Relaxed crystal structures

LiMoN2 (P63/mmc), relaxed in r2SCAN:
{"group": "P6_3/mmc", "cell": {"a": 2.899, "c": 10.442}, "sites": [["Li", "2a", 0, 0, 0], ["Mo", "2d", "1/3", "2/3", 0.75], ["N", "4f", "1/3", "2/3", 0.1338]]}

TiMoBe4 (P63/mmc), relaxed in r2SCAN:
{"group": "P6_3/mmc", "cell": {"a": 4.501, "c": 14.553}, "sites": [["Ti", "4e", 0, 0, 0.0934], ["Mo", "4f", "1/3", "2/3", 0.8435], ["Be", "4f", "1/3", "2/3", 0.1255], ["Be", "6g", 0.5, 0, 0], ["Be", "6h", 0.1641, 0.3282, 0.25]]}

TiMoBe4 (P63/mmc), relaxed in PBEsol:
{"group": "P6_3/mmc", "cell": {"a": 4.47, "c": 14.469}, "sites": [["Ti", "4e", 0, 0, 0.0934], ["Mo", "4f", "1/3", "2/3", 0.8437], ["Be", "4f", "1/3", "2/3", 0.1257], ["Be", "6g", 0.5, 0, 0], ["Be", "6h", 0.1639, 0.3278, 0.25]]}

ScMoBe4 (P63/mmc), relaxed in r2SCAN:
{"group": "P6_3/mmc", "cell": {"a": 4.627, "c": 14.976}, "sites": [["Sc", "4e", 0, 0, 0.0962], ["Mo", "4f", "1/3", "2/3", 0.8405], ["Be", "4f", "1/3", "2/3", 0.1263], ["Be", "6g", 0.5, 0, 0], ["Be", "6h", 0.1684, 0.3368, 0.25]]}

VMoN2 (P63/mmc), relaxed in r2SCAN:
{"group": "P6_3/mmc", "cell": {"a": 2.886, "c": 10.68}, "sites": [["V", "2a", 0, 0, 0], ["Mo", "2d", "1/3", "2/3", 0.75], ["N", "4f", "1/3", "2/3", 0.1264]]}

V3MoAl2C2 (P63/mmc), relaxed in r2SCAN:
{"group": "P6_3/mmc", "cell": {"a": 5.848, "c": 13.172}, "sites": [["V", "12k", 0.166, 0.332, 0.0845], ["Mo", "4f", "2/3", "1/3", 0.0915], ["Al", "2c", "1/3", "2/3", 0.25], ["Al", "6h", 0.8388, 0.6776, 0.25], ["C", "2a", 0, 0, 0], ["C", "6g", 0.5, 0, 0]]}

MoCr3H4 (P63/mmc), relaxed in r2SCAN:
{"group": "P6_3/mmc", "cell": {"a": 5.661, "c": 4.6}, "sites": [["Mo", "2c", "1/3", "2/3", 0.25], ["Cr", "6h", 0.8351, 0.6702, 0.25], ["H", "2a", 0, 0, 0], ["H", "6g", 0.5, 0, 0]]}

MoCr3H4 (P63/mmc), relaxed in PBEsol:
{"group": "P6_3/mmc", "cell": {"a": 5.44, "c": 4.422}, "sites": [["Mo", "2c", "1/3", "2/3", 0.25], ["Cr", "6h", 0.8359, 0.6718, 0.25], ["H", "2a", 0, 0, 0], ["H", "6g", 0.5, 0, 0]]}

MoB4 (P63/mmc), relaxed in r2SCAN:
{"group": "P6_3/mmc", "cell": {"a": 2.947, "c": 10.943}, "sites": [["Mo", "2c", "1/3", "2/3", 0.25], ["B", "4f", "1/3", "2/3", 0.4549], ["B", "4f", "1/3", "2/3", 0.6115]]}

Mo2Be17 (P63/mmc), relaxed in r2SCAN:
{"group": "P6_3/mmc", "cell": {"a": 7.271, "c": 7.069}, "sites": [["Mo", "2b", 0, 0, 0.25], ["Mo", "2d", "1/3", "2/3", 0.75], ["Be", "4f", "1/3", "2/3", 0.1007], ["Be", "6g", 0.5, 0, 0], ["Be", "12j", 0.331, 0.967, 0.25], ["Be", "12k", 0.1631, 0.3262, 0.9817]]}

MoBeB (P63/mmc), relaxed in r2SCAN:
{"group": "P6_3/mmc", "cell": {"a": 3.228, "c": 6.163}, "sites": [["Mo", "2a", 0, 0, 0], ["Be", "2c", "1/3", "2/3", 0.25], ["B", "2d", "1/3", "2/3", 0.75]]}
